Relaxed structures from a DFT study of Ta on W's site beside a vacancy of Se in free-standing monolayer 2H-WSe2

They can include metastable forms and reference structures, such as a clean host or a free molecule. Learned potentials proposed many of the starting structures, and made any amorphous part.

A slab (Se71TaW35, charge +2, net moment 3 μB), relaxed in r2SCAN+rVV10:
107
Lattice="19.7951 0 0 -9.8975 17.143 0 0 0 19" pbc="T T F"
Se 0.001 1.935 7.756
Se 3.305 1.927 7.831
Se 16.49 1.926 7.827
Se -1.672 4.766 7.817
Se 1.673 4.766 7.819
Se -8.235 16.165 7.816
Se 8.237 16.165 7.815
Se 6.599 1.915 7.89
Se 9.896 1.912 7.902
Se 13.195 1.914 7.887
Se 4.953 4.767 7.891
Se 8.248 4.766 7.907
Se 11.545 4.766 7.905
Se 14.841 4.767 7.887
Se -3.306 7.62 7.884
Se 0 7.619 7.875
Se 3.305 7.62 7.886
Se 6.6 7.62 7.905
Se 9.897 7.619 7.912
Se 13.194 7.62 7.903
Se -4.95 10.473 7.9
Se -1.651 10.477 7.89
Se 1.651 10.477 7.89
Se 4.95 10.472 7.901
Se 8.248 10.472 7.905
Se 11.546 10.472 7.904
Se -6.596 13.323 7.884
Se -3.3 13.334 7.893
Se 0 13.334 7.891
Se 3.299 13.333 7.893
Se 6.596 13.323 7.884
Se 9.898 13.329 7.889
Se -4.944 16.195 7.877
Se -1.649 16.195 7.892
Se 1.647 16.195 7.891
Se 4.944 16.194 7.875
W -1.615 2.862 9.443
W 1.615 2.862 9.445
Ta 0.001 0.039 9.455
W 3.279 0.028 9.51
W 16.516 0.028 9.507
W 4.932 2.856 9.548
W 14.862 2.856 9.544
W -3.286 5.708 9.543
W 0 5.671 9.501
W 3.285 5.709 9.546
W -1.65 8.562 9.549
W 1.65 8.563 9.55
W -8.24 14.286 9.545
W 8.24 14.286 9.545
W 6.592 0.008 9.553
W 9.897 0.003 9.563
W 13.202 0.008 9.55
W 8.241 2.86 9.569
W 11.554 2.859 9.567
W 6.594 5.715 9.572
W 9.897 5.714 9.577
W 13.201 5.715 9.569
W -4.945 8.565 9.566
W 4.944 8.566 9.568
W 8.245 8.572 9.577
W 11.55 8.571 9.576
W -6.598 11.431 9.566
W -3.298 11.428 9.561
W 0 11.427 9.557
W 3.297 11.428 9.562
W 6.598 11.431 9.567
W 9.897 11.434 9.568
W -4.957 14.293 9.552
W -1.65 14.289 9.559
W 1.65 14.289 9.558
W 4.957 14.293 9.551
Se 3.203 1.918 11.169
Se 6.574 1.905 11.226
Se 9.898 1.905 11.233
Se 13.221 1.906 11.223
Se 16.591 1.918 11.166
Se -1.609 4.691 11.172
Se 1.608 4.693 11.174
Se 4.928 4.755 11.22
Se 8.242 4.76 11.241
Se 11.554 4.759 11.239
Se 14.866 4.754 11.217
Se -3.284 7.602 11.222
Se -0.001 7.575 11.194
Se 3.283 7.604 11.225
Se 6.59 7.618 11.242
Se 9.898 7.62 11.244
Se 13.205 7.617 11.24
Se -4.944 10.475 11.231
Se -1.646 10.466 11.223
Se 1.645 10.467 11.224
Se 4.944 10.477 11.233
Se 8.246 10.483 11.239
Se 11.548 10.483 11.238
Se -6.602 13.347 11.226
Se -3.306 13.341 11.223
Se 0 13.333 11.225
Se 3.305 13.342 11.223
Se 6.601 13.348 11.226
Se 9.897 13.354 11.216
Se -8.269 16.242 11.189
Se -4.979 16.215 11.201
Se -1.658 16.195 11.225
Se 1.659 16.196 11.224
Se 4.978 16.215 11.199
Se 8.268 16.242 11.187

A slab (Se71TaW35, charge +2, net moment 1 μB), relaxed in r2SCAN+rVV10:
107
Lattice="19.7951 0 0 -9.8975 17.143 0 0 0 19" pbc="T T F"
Se 0.001 1.929 7.678
Se 3.292 1.928 7.908
Se 16.505 1.928 7.908
Se -1.665 4.754 7.889
Se 1.667 4.754 7.889
Se 0.001 7.629 7.929
Se -6.584 13.315 7.95
Se 6.585 13.315 7.95
Se -8.25 16.172 7.929
Se -4.938 16.192 7.948
Se 4.939 16.192 7.948
Se 8.251 16.173 7.93
Se 6.599 1.909 7.963
Se 9.898 1.911 7.986
Se 13.197 1.909 7.963
Se 4.956 4.764 7.959
Se 8.25 4.762 7.985
Se 11.546 4.762 7.985
Se 14.84 4.764 7.959
Se -3.304 7.618 7.953
Se 3.305 7.618 7.953
Se 6.602 7.614 7.98
Se 9.898 7.617 7.997
Se 13.195 7.614 7.98
Se -4.952 10.469 7.985
Se -1.65 10.478 7.959
Se 1.652 10.478 7.959
Se 4.953 10.469 7.985
Se 8.253 10.472 7.987
Se 11.544 10.472 7.987
Se -3.298 13.333 7.971
Se 0.001 13.335 7.969
Se 3.299 13.333 7.971
Se 9.898 13.344 7.983
Se -1.644 16.194 7.966
Se 1.645 16.194 7.966
Ta 0.002 0.205 9.54
W -1.522 2.809 9.488
W 1.524 2.81 9.488
W 3.287 0.025 9.579
W 6.597 0.003 9.628
W 13.199 0.002 9.628
W 16.509 0.025 9.579
W 4.931 2.858 9.615
W 8.234 2.858 9.648
W 11.562 2.858 9.648
W 14.866 2.858 9.615
W -3.287 5.703 9.607
W 0.001 5.687 9.555
W 3.288 5.703 9.607
W 6.592 5.709 9.646
W 13.205 5.709 9.646
W -1.647 8.561 9.616
W 1.648 8.561 9.616
W 4.943 8.553 9.643
W 14.853 8.553 9.643
W -3.29 11.426 9.637
W 0.001 11.421 9.63
W 3.291 11.426 9.638
W 6.608 11.437 9.647
W 13.189 11.437 9.647
W -8.199 14.265 9.629
W -4.961 14.291 9.628
W -1.65 14.291 9.635
W 1.651 14.291 9.635
W 4.963 14.291 9.628
W 8.201 14.265 9.629
W 0.001 17.14 9.642
W 9.898 5.706 9.658
W 8.239 8.57 9.657
W 11.558 8.57 9.657
W 9.898 11.441 9.653
Se 3.164 1.924 11.221
Se 16.632 1.924 11.221
Se -1.584 4.663 11.217
Se 1.586 4.664 11.217
Se -8.278 16.257 11.24
Se 8.279 16.258 11.24
Se 6.564 1.902 11.302
Se 9.898 1.904 11.309
Se 13.233 1.902 11.302
Se 4.917 4.749 11.293
Se 14.879 4.749 11.293
Se 8.238 4.756 11.321
Se 11.558 4.756 11.321
Se -3.274 7.59 11.294
Se 0.001 7.571 11.26
Se 3.275 7.59 11.294
Se 6.586 7.609 11.321
Se 9.898 7.617 11.321
Se 13.211 7.609 11.321
Se -4.941 10.469 11.302
Se -1.643 10.459 11.297
Se 1.644 10.459 11.297
Se 4.943 10.469 11.302
Se 8.248 10.48 11.321
Se 11.549 10.48 11.321
Se -6.583 13.341 11.322
Se -3.303 13.339 11.298
Se 0.001 13.33 11.298
Se 3.305 13.339 11.298
Se 6.585 13.341 11.322
Se 9.898 13.369 11.292
Se -4.976 16.216 11.276
Se -1.657 16.194 11.305
Se 1.658 16.194 11.305
Se 4.978 16.216 11.276

A slab (Se71TaW35, charge +1), relaxed in r2SCAN+rVV10:
107
Lattice="19.7951 0 0 -9.8975 17.143 0 0 0 19" pbc="T T F"
Se 0 1.928 7.682
Se 3.293 1.926 7.903
Se 16.501 1.926 7.9
Se -1.665 4.754 7.881
Se 1.665 4.753 7.882
Se 0 7.632 7.926
Se -8.254 16.174 7.926
Se -4.939 16.195 7.947
Se 4.938 16.195 7.946
Se 8.253 16.174 7.925
Se 6.595 1.909 7.964
Se 9.897 1.913 7.982
Se 13.199 1.909 7.962
Se 4.957 4.768 7.955
Se 8.252 4.761 7.983
Se 11.542 4.761 7.982
Se 14.837 4.769 7.953
Se -3.307 7.616 7.95
Se 3.307 7.616 7.951
Se 6.599 7.614 7.98
Se 9.897 7.619 7.994
Se 13.195 7.615 7.979
Se -4.953 10.473 7.98
Se -1.65 10.478 7.956
Se 1.649 10.477 7.956
Se 4.952 10.473 7.981
Se 8.253 10.471 7.986
Se 11.541 10.471 7.986
Se -6.585 13.317 7.951
Se -3.301 13.332 7.968
Se 0 13.338 7.967
Se 3.3 13.332 7.968
Se 6.585 13.317 7.95
Se 9.897 13.346 7.981
Se -1.643 16.193 7.964
Se 1.642 16.193 7.963
Ta -0.001 0.197 9.542
W -1.531 2.812 9.479
W 1.529 2.812 9.48
W 0 5.687 9.549
W 3.281 0.024 9.575
W 6.601 0.001 9.625
W 9.897 0.001 9.638
W 13.194 0.001 9.624
W 16.513 0.024 9.574
W 4.925 2.864 9.611
W 8.234 2.855 9.645
W 11.56 2.855 9.644
W 14.87 2.865 9.609
W -3.285 5.697 9.599
W 3.284 5.697 9.601
W 6.594 5.708 9.642
W 13.2 5.708 9.641
W -4.942 8.56 9.638
W -1.65 8.561 9.611
W 1.65 8.561 9.611
W 4.941 8.56 9.639
W -3.289 11.424 9.633
W 0 11.426 9.626
W 3.289 11.424 9.633
W 6.607 11.436 9.644
W 13.187 11.436 9.644
W -8.204 14.27 9.626
W -4.961 14.294 9.625
W -1.653 14.29 9.631
W 1.653 14.29 9.631
W 4.961 14.295 9.625
W 8.203 14.27 9.625
W 9.897 5.712 9.655
W 8.238 8.569 9.654
W 11.557 8.568 9.654
W 9.897 11.444 9.65
Se 3.166 1.924 11.215
Se 16.627 1.924 11.213
Se -1.583 4.662 11.21
Se 1.581 4.662 11.211
Se -8.279 16.258 11.241
Se 8.277 16.259 11.241
Se 6.559 1.904 11.295
Se 9.897 1.907 11.306
Se 13.235 1.904 11.293
Se 4.916 4.753 11.289
Se 8.239 4.755 11.315
Se 11.556 4.755 11.315
Se 14.878 4.753 11.287
Se -3.276 7.587 11.284
Se -0.001 7.572 11.252
Se 3.275 7.587 11.285
Se 6.582 7.609 11.314
Se 9.897 7.619 11.318
Se 13.212 7.609 11.313
Se -4.942 10.473 11.299
Se -1.641 10.458 11.291
Se 1.641 10.458 11.291
Se 4.941 10.473 11.299
Se 8.248 10.48 11.316
Se 11.547 10.48 11.315
Se -6.585 13.343 11.315
Se -3.306 13.338 11.293
Se 0 13.332 11.293
Se 3.306 13.339 11.293
Se 6.584 13.343 11.315
Se 9.897 13.371 11.288
Se -4.978 16.219 11.27
Se -1.655 16.193 11.301
Se 1.655 16.193 11.3
Se 4.977 16.22 11.269

A slab (Se71TaW35, net moment 1 μB), relaxed in r2SCAN+rVV10:
107
Lattice="19.7951 0 0 -9.8975 17.143 0 0 0 19" pbc="T T F"
Se 0 1.932 7.686
Se 3.289 1.929 7.903
Se 16.506 1.929 7.902
Se -1.665 4.754 7.885
Se 1.665 4.753 7.886
Se 0 7.631 7.928
Se -8.252 16.176 7.918
Se -4.941 16.194 7.945
Se 4.94 16.194 7.944
Se 8.252 16.176 7.917
Se 6.595 1.911 7.964
Se 9.897 1.912 7.98
Se 13.199 1.911 7.963
Se 4.956 4.766 7.955
Se 8.25 4.763 7.982
Se 11.544 4.763 7.981
Se 14.838 4.767 7.954
Se -3.305 7.617 7.953
Se 3.304 7.616 7.953
Se 6.6 7.617 7.978
Se 9.897 7.618 7.99
Se 13.195 7.617 7.978
Se -4.951 10.472 7.977
Se -1.651 10.479 7.958
Se 1.651 10.479 7.958
Se 4.951 10.472 7.977
Se 8.25 10.472 7.982
Se 11.545 10.472 7.982
Se -6.589 13.32 7.951
Se -3.3 13.335 7.967
Se 0 13.337 7.965
Se 3.299 13.335 7.967
Se 6.589 13.32 7.951
Se 9.897 13.337 7.977
Se -1.646 16.195 7.964
Se 1.645 16.195 7.964
Ta 0 0.185 9.532
W -1.53 2.814 9.483
W 1.529 2.814 9.484
W 3.283 0.028 9.573
W 6.595 0.002 9.623
W 9.897 0.002 9.636
W 13.199 0.002 9.622
W 16.512 0.028 9.572
W 4.921 2.863 9.609
W 8.237 2.856 9.642
W 11.557 2.856 9.642
W 14.874 2.863 9.608
W -3.286 5.697 9.601
W 0 5.687 9.55
W 3.286 5.696 9.602
W 6.592 5.71 9.64
W 13.203 5.71 9.639
W -4.941 8.561 9.636
W -1.648 8.562 9.611
W 1.647 8.562 9.611
W 4.941 8.561 9.637
W 11.553 8.57 9.65
W -6.602 11.436 9.64
W -3.294 11.427 9.631
W 0 11.426 9.625
W 3.294 11.427 9.631
W 6.601 11.436 9.64
W 9.897 11.434 9.645
W -8.215 14.276 9.621
W -4.961 14.294 9.623
W -1.651 14.291 9.63
W 1.65 14.291 9.629
W 4.96 14.294 9.622
W 8.214 14.276 9.62
W 9.897 5.711 9.651
W 8.242 8.57 9.65
Se 3.164 1.923 11.216
Se 16.63 1.923 11.215
Se -1.585 4.665 11.212
Se 1.584 4.665 11.212
Se -8.279 16.261 11.239
Se 8.278 16.261 11.238
Se 6.56 1.905 11.29
Se 9.897 1.905 11.303
Se 13.235 1.906 11.289
Se 4.918 4.751 11.286
Se 8.238 4.757 11.31
Se 11.557 4.757 11.31
Se 14.876 4.751 11.285
Se -3.276 7.589 11.282
Se 0 7.572 11.252
Se 3.275 7.589 11.283
Se 6.585 7.612 11.309
Se 9.897 7.618 11.314
Se 13.21 7.612 11.309
Se -4.942 10.472 11.297
Se -1.644 10.462 11.288
Se 1.644 10.462 11.288
Se 4.941 10.473 11.297
Se 8.246 10.481 11.311
Se 11.549 10.481 11.311
Se -6.591 13.346 11.307
Se -3.305 13.341 11.29
Se 0 13.333 11.292
Se 3.305 13.341 11.289
Se 6.59 13.346 11.306
Se 9.897 13.363 11.283
Se -4.981 16.218 11.268
Se -1.658 16.195 11.296
Se 1.657 16.195 11.296
Se 4.98 16.219 11.267

A slab (Se71TaW35, charge +1), relaxed in HSE06:
107
Lattice="19.7233 0 0 -9.8616 17.0809 0 0 0 19" pbc="T T F"
Se 0 1.922 7.687
Se 3.283 1.925 7.899
Se 16.44 1.924 7.899
Se -1.661 4.739 7.877
Se 1.661 4.739 7.877
Se -3.295 7.59 7.946
Se 0 7.607 7.921
Se 3.295 7.59 7.947
Se -6.555 13.267 7.941
Se 6.555 13.267 7.941
Se -8.22 16.116 7.936
Se -4.919 16.14 7.947
Se 4.918 16.139 7.946
Se 8.22 16.116 7.936
Se 6.573 1.905 7.963
Se 9.861 1.909 7.979
Se 13.15 1.905 7.962
Se 8.222 4.746 7.979
Se 11.501 4.746 7.979
Se 4.941 4.753 7.951
Se 14.782 4.753 7.951
Se 6.576 7.588 7.974
Se 9.861 7.592 7.99
Se 13.147 7.589 7.973
Se -4.934 10.436 7.978
Se -1.643 10.443 7.951
Se 1.643 10.442 7.951
Se 4.934 10.435 7.978
Se 8.222 10.435 7.983
Se 11.501 10.435 7.983
Se -3.286 13.288 7.967
Se 0 13.292 7.963
Se 3.286 13.288 7.967
Se 9.861 13.304 7.985
Se -1.636 16.138 7.961
Se 1.636 16.138 7.961
W -1.531 2.808 9.473
W 1.531 2.808 9.474
W 0 5.669 9.54
W 3.275 0.032 9.572
W 6.579 0.003 9.62
W 9.862 0.004 9.633
W 13.145 0.003 9.62
W 16.448 0.031 9.572
Ta 0 0.209 9.551
W 8.206 2.849 9.639
W 11.517 2.849 9.638
W 4.906 2.858 9.605
W 14.818 2.858 9.605
W -3.274 5.678 9.593
W 3.274 5.678 9.593
W 6.571 5.691 9.635
W 9.862 5.692 9.647
W 13.152 5.691 9.634
W -4.925 8.528 9.631
W -1.644 8.533 9.602
W 1.643 8.533 9.602
W 4.925 8.528 9.631
W 8.207 8.54 9.646
W 11.516 8.54 9.646
W -3.276 11.385 9.626
W 0 11.385 9.619
W 3.276 11.385 9.626
W 6.584 11.399 9.637
W 9.862 11.402 9.644
W 13.139 11.4 9.637
W -8.155 14.209 9.623
W -4.946 14.242 9.619
W -1.644 14.243 9.625
W 1.644 14.243 9.625
W 4.945 14.242 9.619
W 8.155 14.209 9.623
Se 3.157 1.923 11.209
Se 16.566 1.923 11.208
Se -1.577 4.652 11.2
Se 1.577 4.652 11.2
Se 0 7.546 11.24
Se -8.239 16.191 11.233
Se 8.238 16.192 11.233
Se 6.538 1.901 11.284
Se 9.862 1.902 11.297
Se 13.186 1.901 11.284
Se 4.9 4.739 11.278
Se 8.209 4.741 11.305
Se 11.514 4.741 11.305
Se 14.823 4.74 11.278
Se -3.263 7.562 11.273
Se 3.263 7.562 11.273
Se 6.559 7.583 11.304
Se 9.862 7.593 11.306
Se 13.165 7.583 11.304
Se -4.923 10.434 11.286
Se -1.635 10.422 11.281
Se 1.635 10.422 11.281
Se 4.922 10.434 11.286
Se 8.217 10.442 11.305
Se 11.506 10.442 11.305
Se -6.552 13.29 11.313
Se -3.291 13.292 11.282
Se 0 13.285 11.283
Se 3.291 13.292 11.282
Se 6.551 13.29 11.313
Se 9.861 13.324 11.274
Se -1.648 16.137 11.292
Se 1.648 16.137 11.292
Se -4.955 16.162 11.262
Se 4.955 16.162 11.261

A slab (Se71TaW35, net moment 1 μB), relaxed in HSE06:
107
Lattice="19.7233 0 0 -9.8616 17.0809 0 0 0 19" pbc="T T F"
Se 0.001 1.929 7.692
Se 3.28 1.925 7.902
Se 16.444 1.926 7.901
Se -1.662 4.738 7.882
Se 1.661 4.737 7.883
Se 0 7.605 7.926
Se -6.56 13.269 7.949
Se 6.56 13.27 7.948
Se -8.218 16.116 7.924
Se -4.921 16.137 7.947
Se 4.921 16.136 7.946
Se 8.22 16.117 7.924
Se 6.573 1.906 7.966
Se 9.861 1.906 7.981
Se 13.15 1.906 7.965
Se 4.94 4.75 7.955
Se 8.22 4.747 7.982
Se 11.502 4.747 7.982
Se 14.782 4.751 7.955
Se -3.293 7.59 7.952
Se 3.293 7.589 7.952
Se 6.577 7.59 7.978
Se 9.861 7.591 7.99
Se 13.146 7.59 7.978
Se -4.933 10.434 7.977
Se -1.645 10.443 7.957
Se 1.646 10.443 7.957
Se 4.933 10.434 7.977
Se 8.219 10.434 7.982
Se 11.504 10.434 7.982
Se -3.286 13.288 7.968
Se 0 13.29 7.965
Se 3.286 13.288 7.968
Se 9.862 13.289 7.984
Se -1.639 16.138 7.965
Se 1.639 16.138 7.965
Ta 0.001 0.19 9.537
W -1.532 2.811 9.479
W 1.534 2.81 9.481
W -0.001 5.666 9.544
W 3.275 0.032 9.572
W 6.572 0.004 9.621
W 9.862 0.003 9.634
W 13.152 0.004 9.62
W 16.448 0.033 9.57
W 8.209 2.848 9.64
W 11.514 2.848 9.639
W 4.902 2.854 9.606
W 14.821 2.855 9.605
W -3.275 5.677 9.597
W 3.274 5.677 9.597
W 6.568 5.692 9.636
W 9.861 5.692 9.648
W 13.154 5.692 9.636
W -4.924 8.53 9.632
W -1.642 8.533 9.606
W 1.641 8.533 9.606
W 4.923 8.53 9.632
W 8.211 8.54 9.647
W 11.511 8.54 9.647
W -6.577 11.394 9.637
W -3.282 11.387 9.628
W 0 11.385 9.621
W 3.282 11.387 9.627
W 6.576 11.395 9.637
W 9.861 11.388 9.642
W -8.171 14.218 9.619
W -4.942 14.241 9.62
W -1.643 14.241 9.627
W 1.643 14.241 9.627
W 4.942 14.242 9.619
W 8.172 14.219 9.618
Se 3.156 1.919 11.212
Se 16.568 1.919 11.21
Se -1.58 4.654 11.204
Se 1.579 4.654 11.204
Se 0 7.545 11.242
Se -8.241 16.195 11.234
Se 8.242 16.196 11.232
Se 6.537 1.901 11.283
Se 9.862 1.9 11.297
Se 13.187 1.901 11.282
Se 4.901 4.736 11.279
Se 8.208 4.742 11.304
Se 11.514 4.742 11.304
Se 14.822 4.736 11.278
Se -3.264 7.563 11.274
Se 3.263 7.563 11.274
Se 6.561 7.586 11.302
Se 9.861 7.591 11.308
Se 13.162 7.586 11.302
Se -4.922 10.433 11.29
Se -1.638 10.424 11.28
Se 1.638 10.424 11.28
Se 4.922 10.434 11.29
Se 8.214 10.443 11.304
Se 11.508 10.443 11.305
Se -6.56 13.293 11.305
Se -3.291 13.293 11.283
Se 0 13.284 11.285
Se 3.292 13.294 11.282
Se 6.561 13.294 11.304
Se 9.861 13.314 11.271
Se -1.651 16.138 11.29
Se 1.652 16.138 11.29
Se -4.96 16.16 11.262
Se 4.961 16.161 11.261

A slab (Se71TaW35, charge -1), relaxed in r2SCAN+rVV10:
107
Lattice="19.7951 0 0 -9.8975 17.143 0 0 0 19" pbc="T T F"
Se -0.001 1.93 7.684
Se 3.285 1.928 7.893
Se 16.509 1.927 7.892
Se -1.664 4.753 7.878
Se 1.664 4.753 7.878
Se 0 7.632 7.923
Se -8.247 16.172 7.876
Se -4.942 16.19 7.934
Se 4.941 16.19 7.933
Se 8.247 16.171 7.876
Se 6.595 1.912 7.958
Se 9.897 1.911 7.977
Se 13.199 1.912 7.957
Se 4.955 4.767 7.951
Se 8.249 4.764 7.983
Se 11.545 4.764 7.982
Se 14.839 4.767 7.951
Se -3.304 7.618 7.95
Se 3.304 7.617 7.951
Se 6.601 7.619 7.98
Se 9.897 7.617 7.99
Se 13.194 7.619 7.98
Se -4.951 10.473 7.972
Se -1.652 10.481 7.957
Se 1.652 10.481 7.957
Se 4.95 10.473 7.971
Se 8.248 10.471 7.981
Se 11.547 10.471 7.981
Se -6.6 13.325 7.955
Se -3.3 13.333 7.961
Se 0 13.336 7.962
Se 3.299 13.333 7.961
Se 6.6 13.325 7.955
Se 9.898 13.322 7.953
Se -1.647 16.194 7.963
Se 1.647 16.194 7.962
Ta 0 0.128 9.489
W -1.527 2.817 9.474
W 1.526 2.817 9.474
W 0 5.688 9.542
W 3.278 0.023 9.556
W 6.588 0.003 9.615
W 9.897 0.001 9.632
W 13.206 0.003 9.614
W 16.517 0.022 9.555
W 4.918 2.86 9.599
W 8.237 2.855 9.639
W 11.558 2.855 9.639
W 14.876 2.86 9.599
W -3.283 5.696 9.596
W 3.283 5.695 9.596
W 6.589 5.711 9.638
W 13.206 5.711 9.637
W -4.939 8.565 9.634
W -1.646 8.562 9.607
W 1.646 8.562 9.607
W 4.939 8.565 9.634
W -6.596 11.433 9.636
W -3.298 11.429 9.628
W 0 11.427 9.622
W 3.298 11.429 9.628
W 6.595 11.433 9.635
W 9.898 11.434 9.637
W -4.957 14.294 9.614
W -1.651 14.288 9.626
W 1.651 14.288 9.625
W 4.956 14.294 9.613
W 8.255 14.294 9.601
W 11.54 14.294 9.602
W 9.897 5.712 9.652
W 8.245 8.571 9.65
W 11.549 8.57 9.65
Se 3.159 1.916 11.2
Se 16.635 1.915 11.2
Se -1.583 4.664 11.204
Se 1.583 4.663 11.205
Se 0 7.571 11.247
Se -8.285 16.269 11.227
Se 8.285 16.268 11.226
Se 6.555 1.904 11.282
Se 9.897 1.903 11.299
Se 13.24 1.904 11.281
Se 4.914 4.747 11.279
Se 14.881 4.746 11.278
Se 8.236 4.755 11.307
Se 11.559 4.755 11.307
Se -3.275 7.588 11.277
Se 3.274 7.588 11.277
Se 6.584 7.614 11.305
Se 9.897 7.619 11.316
Se 13.211 7.614 11.305
Se -4.943 10.475 11.297
Se -1.646 10.462 11.282
Se 1.646 10.463 11.282
Se 4.942 10.475 11.297
Se 8.245 10.487 11.305
Se 11.549 10.486 11.305
Se -3.309 13.342 11.286
Se 0 13.333 11.289
Se 3.309 13.343 11.285
Se -6.611 13.359 11.282
Se 6.61 13.36 11.282
Se 9.897 13.361 11.28
Se -4.99 16.218 11.256
Se -1.663 16.195 11.288
Se 1.662 16.195 11.287
Se 4.99 16.218 11.255

A slab (Se71TaW35, charge -1), relaxed in HSE06:
107
Lattice="19.7233 0 0 -9.8616 17.0809 0 0 0 19" pbc="T T F"
Se 0 1.924 7.701
Se 3.273 1.922 7.897
Se 16.45 1.922 7.896
Se -1.658 4.735 7.882
Se 1.658 4.735 7.882
Se 14.787 4.75 7.949
Se -3.291 7.589 7.949
Se 0 7.604 7.923
Se 3.291 7.589 7.949
Se -8.215 16.112 7.878
Se -4.925 16.133 7.934
Se 4.924 16.133 7.933
Se 8.215 16.112 7.878
Se 6.57 1.906 7.955
Se 9.861 1.905 7.971
Se 13.153 1.906 7.955
Se 4.936 4.749 7.95
Se 8.219 4.747 7.975
Se 11.504 4.747 7.975
Se 6.576 7.592 7.973
Se 9.861 7.591 7.98
Se 13.147 7.592 7.972
Se -4.932 10.435 7.966
Se -1.646 10.442 7.953
Se 1.646 10.442 7.953
Se 4.932 10.435 7.966
Se 8.218 10.434 7.973
Se 11.505 10.434 7.973
Se -6.576 13.278 7.952
Se -3.288 13.286 7.957
Se 0 13.288 7.957
Se 3.288 13.286 7.957
Se 6.576 13.278 7.952
Se 9.862 13.276 7.952
Se -1.642 16.136 7.958
Se 1.641 16.136 7.958
Ta 0 0.119 9.493
W -1.528 2.812 9.479
W 1.527 2.812 9.479
W 0 5.668 9.543
W 3.268 0.024 9.556
W 6.565 0.004 9.609
W 9.861 0.002 9.623
W 13.158 0.004 9.608
W 16.455 0.024 9.555
W 8.208 2.846 9.629
W 11.515 2.846 9.629
W 4.902 2.852 9.597
W 14.821 2.852 9.596
W -3.273 5.676 9.594
W 3.273 5.676 9.594
W 6.566 5.691 9.629
W 9.861 5.692 9.639
W 13.157 5.691 9.628
W -4.922 8.534 9.625
W -1.64 8.532 9.602
W 1.64 8.532 9.602
W 4.922 8.534 9.626
W 8.216 8.54 9.637
W 11.507 8.54 9.637
W -6.572 11.391 9.626
W -3.286 11.388 9.62
W 0 11.386 9.615
W 3.286 11.388 9.62
W 6.571 11.391 9.626
W 9.862 11.391 9.627
W -4.938 14.242 9.608
W -1.645 14.237 9.617
W 1.645 14.237 9.617
W 4.938 14.242 9.608
W 8.224 14.24 9.598
W 11.499 14.24 9.598
Se 3.153 1.91 11.199
Se 16.569 1.91 11.198
Se -1.579 4.652 11.203
Se 1.579 4.653 11.204
Se 0 7.547 11.24
Se -8.249 16.203 11.226
Se -4.969 16.158 11.249
Se 4.969 16.159 11.248
Se 8.249 16.203 11.225
Se 6.535 1.898 11.272
Se 9.862 1.897 11.286
Se 13.188 1.898 11.271
Se 4.901 4.732 11.271
Se 8.208 4.74 11.293
Se 11.515 4.74 11.293
Se 14.822 4.732 11.27
Se -3.265 7.563 11.268
Se 3.264 7.564 11.269
Se 6.563 7.588 11.292
Se 9.862 7.592 11.299
Se 13.161 7.588 11.291
Se -4.925 10.437 11.284
Se -1.64 10.426 11.272
Se 1.64 10.427 11.272
Se 4.925 10.438 11.284
Se 8.216 10.447 11.291
Se 11.507 10.447 11.291
Se -6.586 13.308 11.272
Se -3.296 13.294 11.274
Se 0 13.285 11.276
Se 3.296 13.294 11.274
Se 6.585 13.309 11.272
Se 9.862 13.309 11.27
Se -1.655 16.137 11.276
Se 1.655 16.137 11.276

A slab (Se71TaW35, charge -2, net moment 1 μB), relaxed in r2SCAN+rVV10:
107
Lattice="19.7951 0 0 -9.8975 17.143 0 0 0 19" pbc="T T F"
Se -0.001 1.96 7.695
Se 3.329 1.909 7.855
Se 6.608 1.906 7.943
Se 13.187 1.906 7.943
Se 16.465 1.909 7.855
Se -1.665 4.769 7.865
Se 1.664 4.768 7.866
Se 4.958 4.769 7.938
Se 14.836 4.769 7.937
Se -3.304 7.623 7.943
Se 0 7.625 7.924
Se 3.304 7.623 7.943
Se -8.262 16.19 7.899
Se -4.937 16.182 7.927
Se 4.937 16.182 7.927
Se 8.262 16.19 7.9
Se 9.897 1.907 7.963
Se 8.252 4.765 7.968
Se 11.543 4.765 7.968
Se 6.601 7.625 7.972
Se 9.897 7.625 7.982
Se 13.193 7.625 7.972
Se -4.953 10.478 7.97
Se -1.652 10.478 7.955
Se 1.651 10.478 7.955
Se 4.952 10.478 7.97
Se 8.249 10.482 7.981
Se 11.545 10.482 7.981
Se -6.605 13.335 7.958
Se -3.299 13.329 7.958
Se 0 13.33 7.958
Se 3.299 13.329 7.958
Se 6.604 13.335 7.958
Se 9.897 13.337 7.964
Se -1.645 16.187 7.952
Se 1.644 16.187 7.952
W 1.619 2.785 9.446
W 18.176 2.787 9.445
Ta 0 0.19 9.526
W -0.001 5.68 9.538
W 3.297 0.026 9.551
W 6.596 -0.001 9.604
W 13.198 -0.001 9.604
W 16.498 0.026 9.552
W 4.931 2.851 9.582
W 8.243 2.855 9.624
W 11.552 2.855 9.624
W 14.864 2.851 9.582
W -3.288 5.7 9.58
W 3.288 5.699 9.58
W 6.594 5.711 9.624
W 9.897 5.714 9.638
W 13.201 5.711 9.624
W -4.94 8.567 9.628
W -1.646 8.562 9.605
W 1.646 8.562 9.605
W 4.939 8.567 9.628
W 8.245 8.576 9.643
W 11.549 8.576 9.643
W -6.595 11.44 9.636
W -3.296 11.428 9.626
W 0 11.424 9.621
W 3.296 11.428 9.626
W 6.595 11.44 9.636
W 9.897 11.442 9.64
W -8.253 14.303 9.611
W -4.951 14.293 9.613
W -1.65 14.285 9.62
W 1.649 14.285 9.62
W 4.95 14.293 9.613
W 8.252 14.303 9.611
W 0 17.14 9.62
Se 3.194 1.906 11.21
Se 16.601 1.907 11.209
Se -1.601 4.64 11.18
Se 1.6 4.639 11.18
Se 0 7.561 11.242
Se -8.276 16.287 11.237
Se 8.277 16.287 11.237
Se 6.564 1.903 11.268
Se 9.897 1.901 11.286
Se 13.231 1.903 11.268
Se 4.918 4.744 11.259
Se 14.876 4.744 11.259
Se 8.238 4.755 11.293
Se 11.557 4.755 11.293
Se -3.276 7.584 11.271
Se 3.275 7.584 11.271
Se 6.585 7.612 11.295
Se 9.897 7.62 11.305
Se 13.209 7.612 11.295
Se -4.942 10.475 11.293
Se -1.645 10.459 11.282
Se 1.645 10.459 11.282
Se 4.942 10.475 11.293
Se 8.244 10.489 11.303
Se 11.55 10.489 11.303
Se -3.305 13.34 11.283
Se 0 13.331 11.284
Se 3.304 13.34 11.283
Se -6.606 13.365 11.286
Se 6.606 13.365 11.286
Se 9.897 13.371 11.286
Se -4.979 16.217 11.251
Se -1.659 16.194 11.279
Se 1.659 16.194 11.279
Se 4.979 16.217 11.251
